Relaxed point defects in Cd3O10Mg7 (P4/mmm)

Each is one defect in a periodic cell, named by the atoms that it adds and removes. Nearby atoms may have rearranged, and its site needn't be the most stable one. Unless it was free, the lattice is the bulk crystal's, which may come from another functional.

O in place of one Cd atom (Cd23Mg56O81, charge -4), loosely relaxed in r2SCAN:
160
Lattice="6.2311 6.2311 0 -6.2311 6.2311 0 0 0 21.9707" pbc="T T T"
O -1.558 4.673 0.035
O 4.672 4.672 0.035
O 1.558 7.79 0.004
Cd -3.096 3.133 0.088
Cd -0.019 6.214 0.092
Cd 3.135 6.214 0.095
Cd -0.019 9.365 0.095
Cd 0.151 0.149 0.356
Cd 0.149 2.969 0.35
Cd 2.967 2.969 0.352
Cd -3.265 6.38 0.356
O 1.557 1.566 1.524
Cd -1.559 4.674 2.548
Cd 1.558 7.789 2.537
Cd -1.45 1.559 2.597
Cd 1.558 4.567 2.597
Cd 4.673 4.674 2.551
Cd -4.673 4.776 2.597
Cd -1.666 7.79 2.598
O 0.018 6.251 2.697
O 3.097 6.251 2.695
O 0.018 9.326 2.696
O 3.097 9.326 2.696
O -0.084 3.201 2.866
O 3.199 3.2 2.865
O -3.035 6.148 2.862
O -0.08 12.38 2.861
Mg -3.097 3.133 4.843
Mg -0.018 6.214 4.844
Mg 3.133 6.214 4.844
Mg -0.018 9.364 4.844
Mg 0.049 0.049 4.854
Mg 0.048 3.068 4.855
Mg 3.065 3.067 4.855
Mg -3.165 6.28 4.854
O 1.557 7.789 4.937
O 1.557 1.557 5.019
O -1.558 4.673 4.98
O 1.558 4.695 4.958
O 4.675 4.675 4.98
O -1.538 7.789 4.958
O 4.653 7.789 4.957
O 1.558 10.884 4.958
Mg -1.559 4.674 6.924
Mg 1.557 4.677 6.924
Mg 4.674 4.674 6.924
Mg -1.555 7.789 6.924
Mg 1.557 7.789 6.909
Mg 4.67 7.788 6.924
Mg 1.557 10.901 6.924
Mg 1.557 1.558 6.954
O -0.003 3.118 6.973
O 3.117 3.118 6.972
O -3.114 6.229 6.973
O 0.004 6.236 6.962
O 3.111 6.236 6.962
O 6.229 6.23 6.973
O 0.004 9.342 6.962
O 3.111 9.342 6.962
Mg 0.003 6.234 8.95
Mg 3.112 6.235 8.95
Mg 0.003 9.343 8.95
Mg 3.112 9.343 8.95
O 1.557 1.558 8.987
Mg -0.005 3.12 8.955
Mg 3.119 3.119 8.955
O -1.558 4.673 8.978
O 1.557 4.677 8.978
O 4.673 4.673 8.978
Mg -3.112 6.227 8.955
Mg 6.227 6.227 8.955
O -1.555 7.789 8.978
O 1.557 7.789 8.975
O 4.669 7.789 8.977
O 1.557 10.901 8.978
Mg 1.557 1.558 10.981
O -0.002 3.117 10.981
O 3.117 3.117 10.98
Mg -1.558 4.673 10.981
Mg 1.557 4.678 10.983
Mg 4.673 4.673 10.981
O -3.114 6.229 10.98
O 0.001 6.233 10.981
O 3.113 6.233 10.981
O 6.229 6.229 10.981
Mg -1.554 7.789 10.983
Mg 1.557 7.789 10.983
Mg 4.668 7.789 10.982
O 0.001 9.345 10.981
O 3.113 9.345 10.981
Mg 1.557 10.899 10.983
O 1.557 1.558 12.976
Mg -0.005 3.12 13.007
Mg 3.12 3.12 13.007
O -1.558 4.673 12.98
O 1.557 4.677 12.985
O 4.673 4.673 12.98
Mg -3.111 6.226 13.007
Mg 0.006 6.237 13.014
Mg 3.109 6.237 13.014
Mg 6.226 6.226 13.007
O -1.554 7.788 12.985
O 1.557 7.788 12.989
O 4.668 7.788 12.985
Mg 0.006 9.34 13.014
Mg 3.109 9.34 13.014
O 1.557 10.899 12.985
Mg 1.557 1.557 15.002
O -0.008 3.122 14.986
O 3.122 3.122 14.985
Mg -1.558 4.673 15.026
Mg 1.557 4.699 15.048
Mg 4.673 4.673 15.025
O -3.109 6.223 14.985
O 0.006 6.237 15.002
O 3.109 6.237 15.002
O 6.224 6.224 14.985
Mg -1.532 7.788 15.048
Mg 4.647 7.789 15.048
O 0.006 9.34 15.002
O 3.109 9.34 15.002
Mg 1.558 10.878 15.048
Mg 1.557 7.788 15.07
O 1.557 1.558 16.914
O -1.558 4.673 16.98
O 1.557 4.705 17.013
O 4.673 4.673 16.98
O -1.526 7.788 17.014
O 4.641 7.789 17.014
O 1.558 10.872 17.013
Mg -0.05 3.166 17.063
Mg 3.165 3.166 17.063
Mg -3.066 6.18 17.063
Mg 6.181 6.18 17.063
O 1.558 7.788 17.052
Mg -3.115 3.117 17.163
Mg -0.002 6.229 17.162
Mg 3.117 6.229 17.162
Mg -0.002 9.348 17.163
Cd 1.558 1.558 19.068
O -0.062 3.178 19.052
O 3.177 3.179 19.051
O -3.054 6.168 19.051
O -0.062 12.399 19.051
O 0.005 6.237 19.27
O 3.11 6.237 19.269
O 0.006 9.34 19.269
O 3.109 9.34 19.272
Cd -1.483 1.557 19.524
Cd 1.558 4.599 19.526
Cd -4.674 4.748 19.527
Cd -1.633 7.789 19.525
Cd 1.558 7.788 19.505
Cd -1.558 4.673 19.577
Cd 4.673 4.673 19.579
O -4.671 7.785 21.105
O 1.557 4.685 21.925
O -1.55 7.788 21.921
O 4.667 7.788 21.92
O 1.557 10.894 21.928

O in place of one Cd atom (Cd23Mg56O81, charge -1, atomic moments summing to 0.9 μB), loosely relaxed in r2SCAN:
160
Lattice="6.2311 6.2311 0 -6.2311 6.2311 0 0 0 21.9707" pbc="T T T"
O 1.574 1.582 0.006
Cd -3.109 3.137 0.013
Cd 0.015 3.066 0.002
Cd -3.181 6.24 0.003
Cd 0.015 6.237 0.013
O 1.545 7.762 0.004
O -1.61 1.653 0.068
O -4.61 4.624 0.058
O -1.631 10.752 0.519
Cd -1.522 1.533 2.441
Cd 1.545 1.546 2.431
Cd 1.519 10.937 2.435
Cd -1.557 4.676 2.518
Cd 1.592 4.677 2.492
Cd -1.552 7.82 2.484
Cd 1.574 7.808 2.517
O -3.103 6.243 2.647
O 0.008 6.237 2.644
O -3.105 3.13 2.703
O 0.015 3.133 2.655
O 3.109 6.255 2.719
O -3.116 9.343 2.74
Cd -1.524 10.934 2.714
O 0.024 9.336 2.754
O 0.024 0.028 2.873
Mg -3.104 3.131 4.835
Mg 0.009 3.114 4.836
Mg -3.12 6.24 4.835
Mg 0.004 6.237 4.841
Mg 0.036 0.036 4.888
O -1.558 1.584 4.9
O 1.574 1.575 4.906
O -4.648 4.676 4.901
O -1.543 4.689 4.884
O 1.553 4.686 4.891
Mg 3.112 6.266 4.867
O -1.548 7.78 4.891
O 1.562 7.788 4.906
Mg -3.132 9.328 4.861
Mg 0.034 9.341 4.87
O 4.664 4.671 4.956
O 0.011 0.013 6.927
Mg -1.555 1.578 6.914
Mg 1.57 1.571 6.921
O -3.106 3.126 6.916
O 0.005 3.127 6.914
O 3.116 3.117 6.925
Mg -4.654 4.678 6.914
Mg -1.55 4.683 6.906
Mg 1.558 4.682 6.91
Mg 4.674 4.676 6.932
O -3.106 6.237 6.915
O 0.004 6.235 6.916
O 3.116 6.243 6.926
Mg -1.551 7.787 6.91
Mg 1.564 7.794 6.92
O 0.011 9.347 6.924
Mg 0.007 0.009 8.945
Mg -3.109 3.123 8.943
Mg 0.003 3.125 8.942
Mg 3.117 3.118 8.947
Mg -3.108 6.235 8.942
Mg 0.002 6.234 8.942
Mg 3.116 6.239 8.946
Mg 0.007 9.348 8.946
O -1.554 1.566 8.956
O 1.562 1.564 8.958
O -4.666 4.678 8.956
O -1.553 4.679 8.953
O 1.56 4.679 8.955
O 4.677 4.678 8.959
O -1.553 7.792 8.955
O 1.562 7.794 8.958
O 0.002 0.004 10.982
Mg -1.556 1.563 10.983
Mg 1.559 1.561 10.983
O -3.114 3.119 10.982
O 0.001 3.12 10.982
O 3.116 3.118 10.982
Mg -4.67 4.677 10.983
Mg -1.556 4.677 10.983
Mg 1.557 4.677 10.983
Mg 4.675 4.676 10.983
O -3.113 6.233 10.982
O 0 6.233 10.982
O 3.116 6.235 10.983
Mg -1.556 7.789 10.983
Mg 1.559 7.792 10.984
O 0.002 9.348 10.982
Mg 0 0.003 13.018
O -1.56 1.561 13.009
O 1.556 1.559 13.007
Mg -3.116 3.118 13.02
Mg -0.004 3.119 13.022
Mg 3.112 3.114 13.015
O -4.673 4.673 13.009
O -1.559 4.674 13.012
O 1.553 4.675 13.01
O 4.671 4.674 13.006
Mg -3.115 6.23 13.022
Mg -0.004 6.23 13.022
Mg 3.111 6.234 13.019
O -1.559 7.786 13.01
O 1.555 7.789 13.009
Mg 0 9.344 13.019
O -0.001 0.002 15.035
Mg -1.57 1.572 15.05
Mg 1.561 1.565 15.042
O -0.006 3.117 15.049
O 3.108 3.11 15.034
Mg 4.662 4.664 15.034
O -0.007 6.227 15.05
O 3.106 6.233 15.042
Mg 1.553 7.789 15.046
O -0.002 9.34 15.04
O 3.112 9.348 15.047
Mg -1.565 4.67 15.058
Mg 1.548 4.67 15.053
O -3.118 6.228 15.051
Mg -1.564 7.782 15.053
Mg 1.566 10.894 15.051
O -1.583 10.876 17.018
Mg 0.016 0.024 17.062
O 1.572 1.575 17.056
Mg -3.115 3.117 17.141
Mg -0.02 3.091 17.129
Mg 3.086 3.09 17.097
O -1.561 4.674 17.078
O 1.55 4.663 17.068
Mg -3.145 6.214 17.129
Mg -0.012 6.22 17.115
Mg 3.111 6.263 17.1
O -1.568 7.786 17.07
O 1.545 7.784 17.058
O 4.654 7.806 17.062
Mg 0.027 9.342 17.102
O 1.568 10.885 17.065
O 0.007 0.015 19.037
O 3.092 6.241 19.233
O -0.012 3.105 19.307
O 3.095 3.094 19.32
Cd 4.673 4.677 19.268
O -3.131 6.218 19.299
O -0.008 6.221 19.263
O 0.005 9.321 19.273
O 3.108 9.342 19.299
Cd 1.545 4.672 19.425
Cd -1.564 7.77 19.424
Cd 1.561 7.786 19.435
Cd 1.508 1.511 19.514
Cd -1.574 4.659 19.46
Cd 4.701 7.73 19.577
Cd 1.495 10.938 19.562
O 5.224 5.286 21.327
Cd -3.129 9.327 21.791
O 1.611 4.706 21.929
Cd 3.21 6.255 21.932
O -1.537 7.811 21.927
Cd 0.031 9.408 21.878
O -1.514 4.719 21.959

Mg in place of one O atom (Cd24Mg57O79, charge +2), loosely relaxed in r2SCAN:
160
Lattice="6.2311 6.2311 0 -6.2311 6.2311 0 0 0 21.9707" pbc="T T T"
O -1.653 4.73 0.009
O -1.219 1.263 0.103
O 1.551 4.734 0.148
Cd -3.23 6.334 0.242
Cd -0.047 3.175 0.336
Cd -0.388 11.809 0.953
O -0.028 9.516 2.084
O -3.12 3.134 2.242
Cd 1.573 4.719 2.548
Cd 1.533 7.827 2.472
Cd -1.539 7.859 2.502
Cd 1.516 1.551 2.594
Cd -1.567 4.71 2.605
O -0.026 3.134 2.719
O -3.141 6.238 2.67
O -0.015 6.291 2.71
Cd 4.626 7.812 2.658
O 3.055 3.064 2.828
O 3.128 6.255 2.811
Cd 1.596 10.837 2.806
Cd 4.545 4.571 2.948
O -0.02 12.433 2.982
O 1.549 1.548 4.935
Mg -0.006 3.148 4.911
O -1.609 4.672 4.905
O 1.543 4.7 4.912
Mg -3.096 6.27 4.917
Mg -0.003 6.264 4.874
Mg 3.05 6.294 4.926
O -1.526 7.827 4.896
O 1.546 7.881 4.879
Mg -0.009 0.033 5.001
O -1.601 1.613 4.951
Mg -3.106 3.119 5.034
Mg 3.051 3.074 4.953
O 1.569 10.845 4.985
Mg 0.001 9.326 5.077
O -1.494 10.869 5.056
O -0.004 3.139 6.931
O -3.105 6.246 6.932
O -0.001 6.253 6.912
O 3.097 6.259 6.936
O 0.006 0.02 6.973
Mg -1.559 1.582 6.985
Mg 1.554 1.574 6.976
O -3.116 3.127 6.987
O 3.105 3.115 6.951
Mg -4.658 4.691 7.008
Mg -1.547 4.7 6.961
Mg 1.546 4.693 6.952
Mg 4.651 4.683 7.018
Mg -1.561 7.79 6.973
Mg 1.552 7.795 6.988
O 0.013 9.335 7.01
Mg 0.007 0.019 8.992
O -1.551 1.571 8.972
O 1.565 1.573 8.968
Mg -3.106 3.129 8.994
Mg 0.008 3.138 8.971
Mg 3.113 3.123 8.983
O -4.661 4.693 8.985
O -1.544 4.694 8.961
O 1.559 4.69 8.956
O 4.669 4.688 8.985
Mg -3.102 6.248 8.98
Mg 0.006 6.244 8.974
Mg 3.109 6.248 8.982
O -1.555 7.793 8.971
O 1.563 7.789 8.98
Mg 0.007 9.348 9.004
O 0.012 0.012 10.988
Mg -1.547 1.566 10.984
O -3.104 3.127 10.988
O 0.014 3.131 10.975
Mg -4.659 4.689 10.993
Mg -1.542 4.694 10.98
Mg 1.571 4.69 10.981
Mg 4.682 4.685 10.993
O -3.099 6.244 10.986
O 0.013 6.242 10.986
O 3.124 6.241 10.987
Mg -4.654 7.8 10.982
Mg -1.544 7.796 10.992
Mg 1.567 7.793 10.995
O -3.103 9.357 10.987
O 0.011 9.354 10.997
O -1.547 1.56 12.99
Mg -3.102 3.126 12.986
Mg 0.019 3.134 12.965
O -4.656 4.683 13.005
O -1.541 4.693 12.991
O 1.581 4.691 12.998
Mg -6.213 6.237 12.987
Mg -3.084 6.236 12.993
Mg 0.021 6.24 13
Mg 3.127 6.238 12.995
O -4.644 7.794 12.989
O -1.534 7.794 13.014
O 1.571 7.792 13.013
Mg 0.019 9.35 13.003
Mg -3.088 9.361 12.993
O -1.54 10.913 13.006
Mg -1.552 1.558 14.969
O -3.093 3.126 15
O 0.01 3.144 14.95
Mg -4.655 4.675 14.996
Mg -1.526 4.678 14.981
Mg 1.587 4.691 14.995
O -6.214 6.237 15.01
O -3.072 6.223 15.035
O 3.125 6.237 15.043
Mg -4.631 7.792 14.959
Mg -1.519 7.793 15.018
Mg 1.572 7.787 15.014
O 0.027 9.346 15.041
O -3.084 9.366 15.023
Mg -1.527 10.915 15
O 0.024 6.225 15.054
O 1.5 1.626 16.924
Mg 0.022 3.144 16.873
O -1.539 1.632 16.991
Mg -3.108 3.131 16.971
O -4.621 4.655 17.024
O 4.703 4.708 17.03
Mg -6.215 6.233 17.005
Mg -2.999 6.172 17.033
Mg -3.031 9.404 17.02
O -1.503 4.592 17.086
O 1.541 4.645 17.07
Mg 0.028 6.214 17.089
Mg 3.109 6.215 17.064
O -1.517 7.781 17.052
O 1.615 7.803 17.06
Mg 0.024 9.334 17.063
Cd -4.48 7.833 19.022
O 0.03 0.116 19.11
O -3.042 6.199 19.1
Cd -1.592 1.646 19.174
O 0.036 9.34 19.244
O -3.043 9.402 19.155
Cd -4.636 4.702 19.298
O 0.036 6.153 19.288
O 3.124 6.24 19.261
Cd 1.551 4.589 19.434
Cd -1.531 7.763 19.417
Cd 1.565 7.774 19.359
Cd -1.498 10.946 19.355
Cd -1.491 4.62 19.494
O -3.098 3.134 19.599
O 0.146 2.808 20.047
Mg 0.305 0.783 20.919
O -4.994 5.251 21.535
O 4.451 4.483 21.654
Cd 3.147 6.254 21.719
Cd 0.004 9.348 21.679
Cd 2.874 2.925 21.878
Cd -3.145 3.17 21.92
O -1.562 7.753 21.877
O 1.605 7.817 21.921
Cd -0.005 6.245 21.951

Mg in place of one O atom (Cd24Mg57O79, charge +4), loosely relaxed in r2SCAN:
160
Lattice="6.2311 6.2311 0 -6.2311 6.2311 0 0 0 21.9707" pbc="T T T"
Cd -3.057 6.16 0.138
O -1.569 7.786 0.126
Cd 0.022 9.314 0.062
Cd 3.151 9.28 0.249
Cd 0.085 6.174 0.294
O 1.235 3.754 0.46
O -1.49 4.565 0.462
Mg -0.097 2.474 1.137
O 0.092 0.438 1.824
O 3.101 6.205 2.134
Cd 4.722 4.746 2.455
Cd -4.721 4.779 2.533
O -3.105 6.233 2.457
Cd 1.58 4.63 2.645
O 0.043 6.231 2.645
Cd -1.525 7.821 2.583
Cd 1.565 7.794 2.619
O 0.028 9.433 2.639
Cd -1.554 4.669 2.741
O 3.115 9.321 2.663
O -3.047 9.384 2.816
Cd 4.561 7.624 2.909
Cd -4.54 7.795 2.876
O -0.054 3.013 2.967
O 4.715 4.78 4.832
O -4.683 4.728 4.858
O 1.598 4.71 4.924
Mg 0.023 6.252 4.93
O -1.538 7.783 4.885
O 1.61 7.773 4.893
Mg -3.03 9.404 4.916
Mg 0.014 9.379 4.874
Mg 3.081 9.377 4.933
Mg 0.009 3.124 4.987
O -1.581 4.692 4.955
Mg -3.08 6.225 5
O -4.695 7.706 5.008
O 4.674 7.716 5.019
Mg -6.209 6.212 5.108
Mg 3.095 6.204 5.068
O 0.013 3.119 6.947
O 0.019 6.245 6.92
O -3.075 9.364 6.906
O 0.014 9.366 6.885
O 3.106 9.354 6.923
Mg -1.563 1.564 7.028
Mg -4.655 4.667 6.991
Mg -1.547 4.683 6.988
Mg 1.566 4.675 6.987
O -3.101 6.229 6.957
O 3.128 6.219 6.988
Mg -4.636 7.795 7.012
Mg -1.528 7.798 6.958
Mg 1.557 7.804 6.973
Mg -1.533 10.901 6.999
O 0.01 12.435 7.012
O -1.536 7.797 8.943
O -1.551 1.564 8.98
Mg -3.113 3.118 8.983
Mg 0.015 3.119 8.984
O -4.658 4.661 8.967
O -1.545 4.674 8.958
O 1.57 4.668 8.959
Mg -6.215 6.22 9.007
Mg -3.096 6.23 8.983
Mg 0.015 6.239 8.97
Mg 3.122 6.225 8.996
O -4.649 7.796 8.969
O 1.562 7.797 8.952
Mg 0.015 9.347 8.973
Mg -3.088 9.351 8.976
O -1.542 10.888 8.972
Mg -1.548 1.557 10.982
O -3.109 3.112 10.979
O 0.012 3.112 10.973
Mg -1.547 4.667 10.967
Mg 1.572 4.666 10.969
O -6.218 6.222 10.988
O -3.102 6.228 10.971
O 0.014 6.232 10.965
O 3.127 6.227 10.98
Mg -4.658 7.789 10.974
Mg -1.539 7.794 10.964
Mg 1.567 7.794 10.971
O -3.097 9.343 10.973
O 0.014 9.343 10.975
Mg -1.54 10.892 10.982
Mg 1.567 10.891 10.98
Mg -3.109 6.227 12.95
Mg 0.014 6.236 12.948
O -1.549 1.549 12.995
Mg 0.01 3.106 12.956
O -1.553 4.66 12.973
O 1.576 4.664 12.978
Mg 3.131 6.225 12.964
O -4.665 7.783 12.983
O -1.539 7.797 12.98
O 1.567 7.796 12.99
Mg -3.092 9.339 12.964
Mg 0.013 9.339 12.975
Mg 3.114 9.335 12.973
O -1.536 10.89 13.004
O 1.558 10.885 13.005
Mg 0.01 12.444 12.978
Mg -1.567 4.666 14.923
Mg 1.587 4.67 14.934
Mg -4.67 7.778 14.944
O 0.011 3.106 14.988
O -3.104 6.234 14.955
O 3.125 6.223 14.99
O 0.012 6.252 14.962
Mg -1.54 7.792 14.951
Mg 1.565 7.788 14.966
Mg 4.675 7.764 14.963
O -3.082 9.33 15.015
O 3.102 9.331 15.044
Mg -1.536 10.885 14.984
Mg 1.55 10.88 14.987
O 0.011 12.434 15.037
O 0.006 9.326 15.082
Mg -0.008 3.103 16.925
O -1.524 4.752 16.929
Mg 3.141 6.231 16.937
Mg -3.145 6.254 16.866
Mg 0.016 6.254 16.881
O 1.586 4.711 16.965
O 4.659 7.732 17.006
O -4.606 7.771 16.996
Mg -3.076 9.317 16.981
Mg 3.063 9.295 17.036
Mg 0.004 12.422 17.028
O -4.629 4.713 17.083
O 4.637 4.652 17.084
O -1.577 7.712 17.127
O 1.543 7.705 17.102
Mg 0.003 9.313 17.098
O 0.015 3.135 18.896
Cd -1.741 4.86 19.025
Cd 1.626 4.735 19.124
O -3.085 3.125 19.16
Cd -4.658 7.773 19.208
O -0.005 9.288 19.241
O -6.213 6.224 19.307
Cd 4.647 7.781 19.264
Cd -1.556 10.853 19.374
Cd 1.575 10.851 19.434
O 3.067 3.091 19.53
Cd -1.525 7.733 19.495
Cd 1.538 7.747 19.465
O 3.13 6.213 19.621
O -0.023 6.023 19.927
O -3.181 6.289 19.875
Cd -0.27 3.71 20.886
Cd -6.182 6.186 21.623
O -1.26 1.776 21.679
Cd 3.229 6.27 21.884
O 1.589 7.753 21.897
Cd -3.118 9.277 21.883
O -1.554 10.859 21.914
O 1.588 10.862 21.939

Mg in place of one O atom (Cd24Mg57O79, charge +3, atomic moments summing to 0.7 μB), loosely relaxed in r2SCAN:
160
Lattice="6.2311 6.2311 0 -6.2311 6.2311 0 0 0 21.9707" pbc="T T T"
O -1.585 7.807 0.148
Cd 0.007 9.316 0.06
Cd -3.172 6.259 0.157
Cd 0.062 6.204 0.292
Cd 3.155 9.294 0.287
O 1.214 3.857 0.438
O -1.594 4.695 0.422
Mg 0.066 2.366 1.106
O 0.109 0.373 1.859
O 3.116 6.211 2.156
Cd 4.722 4.736 2.448
Cd -4.709 4.768 2.536
Cd 1.588 4.635 2.634
Cd -1.525 7.819 2.574
Cd 1.566 7.794 2.617
Cd -1.518 4.642 2.698
O -3.077 6.203 2.669
O 0.048 6.235 2.69
O 3.116 9.321 2.704
O 0.028 9.429 2.662
O -3.043 9.39 2.849
O -0.023 2.999 2.922
Cd 4.59 7.645 2.878
Cd -4.515 7.786 2.889
O -4.693 4.713 4.882
O 1.605 4.701 4.933
O 4.717 4.774 4.855
Mg 0.028 6.246 4.914
O -1.524 7.792 4.904
O 1.618 7.767 4.905
Mg -3.021 9.407 4.922
Mg 0.016 9.373 4.875
Mg 3.088 9.372 4.922
Mg 0.015 3.119 4.971
O -1.556 4.666 4.955
Mg -3.063 6.207 4.958
O -4.708 7.714 5.02
O 4.679 7.71 5.011
Mg -6.208 6.21 5.105
Mg 3.103 6.204 5.059
O -3.117 3.117 6.926
O 0.016 3.114 6.948
O -3.093 6.222 6.944
O 0.024 6.238 6.922
O -3.074 9.361 6.916
O 0.018 9.361 6.897
Mg -1.558 1.563 7.018
Mg -4.65 4.664 6.981
Mg -1.541 4.677 6.978
Mg 1.567 4.672 6.983
O 3.131 6.217 6.991
Mg -4.632 7.789 7.004
Mg -1.525 7.79 6.952
Mg 1.562 7.799 6.966
Mg -1.529 10.9 6.994
O 0.011 12.436 7.018
O -1.536 7.791 8.946
O -1.549 1.561 8.98
Mg -3.109 3.115 8.977
Mg 0.017 3.116 8.98
O -4.654 4.66 8.966
O -1.542 4.671 8.958
O 1.571 4.666 8.963
Mg -6.213 6.218 9.007
Mg -3.092 6.225 8.974
Mg 0.017 6.235 8.964
Mg 3.125 6.223 8.994
O -4.645 7.791 8.969
O 1.565 7.793 8.954
Mg -3.087 9.347 8.972
Mg 0.017 9.343 8.968
O -1.54 10.887 8.974
Mg -1.548 1.554 10.982
O -3.108 3.109 10.978
O 0.013 3.109 10.976
Mg -1.546 4.665 10.968
Mg 1.573 4.664 10.973
O -6.217 6.221 10.992
O -3.101 6.226 10.97
O 0.014 6.23 10.964
O 3.128 6.224 10.982
Mg -4.655 7.786 10.975
Mg -1.539 7.79 10.966
Mg 1.568 7.79 10.972
O -3.097 9.341 10.974
O 0.014 9.34 10.975
Mg -1.541 10.89 10.984
Mg 1.569 10.89 10.98
O -1.548 1.547 12.995
Mg 0.011 3.104 12.967
O -1.553 4.66 12.974
O 1.576 4.661 12.983
Mg -3.111 6.227 12.955
Mg 0.013 6.234 12.951
Mg 3.13 6.223 12.971
O -4.665 7.783 12.986
O -1.542 7.795 12.984
O 1.568 7.792 12.99
Mg -3.094 9.337 12.972
Mg 0.011 9.337 12.981
Mg 3.114 9.333 12.976
O -1.54 10.888 13.006
O 1.559 10.886 13.002
Mg 0.011 12.444 12.987
Mg -1.566 4.666 14.929
Mg 1.588 4.667 14.95
O 0.01 3.105 14.997
O -3.109 6.234 14.957
O 0.011 6.248 14.956
O 3.123 6.222 14.995
Mg -4.67 7.781 14.957
Mg -1.544 7.793 14.966
Mg 1.565 7.783 14.973
Mg 4.675 7.762 14.972
O -3.09 9.328 15.027
O 3.103 9.332 15.033
Mg -1.542 10.885 14.995
Mg 1.55 10.884 14.99
O 0.011 12.438 15.036
O 0.007 9.326 15.069
Mg -0.011 3.102 16.949
O -1.528 4.748 16.919
Mg -3.153 6.256 16.878
Mg 0.017 6.251 16.883
O 1.571 4.721 16.971
Mg 3.14 6.233 16.961
O 4.658 7.744 17.002
O -4.622 7.766 17.004
Mg -3.079 9.318 17.024
Mg 3.063 9.294 17.031
Mg 0.003 12.426 17.04
O -4.63 4.706 17.068
O 4.648 4.657 17.062
O -1.566 7.706 17.104
O 1.538 7.713 17.084
Mg 0.009 9.32 17.093
O -0.002 3.148 18.935
Cd -1.74 4.854 19.019
O -3.091 3.122 19.132
Cd 1.6 4.728 19.147
O -0.002 9.292 19.228
Cd 1.548 1.551 19.253
Cd 4.656 7.793 19.282
O 0.005 12.446 19.258
O 3.091 3.098 19.355
Cd -1.549 10.862 19.361
Cd 1.574 10.855 19.443
Cd -1.524 7.735 19.478
Cd 1.54 7.76 19.469
O 3.127 6.222 19.555
O -3.174 6.286 19.828
O -0.028 6.049 19.894
Cd -0.348 3.747 20.911
Cd 0.048 12.41 21.61
O -1.258 1.792 21.731
Cd -3.17 9.266 21.771
Cd 3.205 6.263 21.878
O 1.598 7.754 21.904
O 1.579 10.843 21.944
O -1.59 10.859 21.872
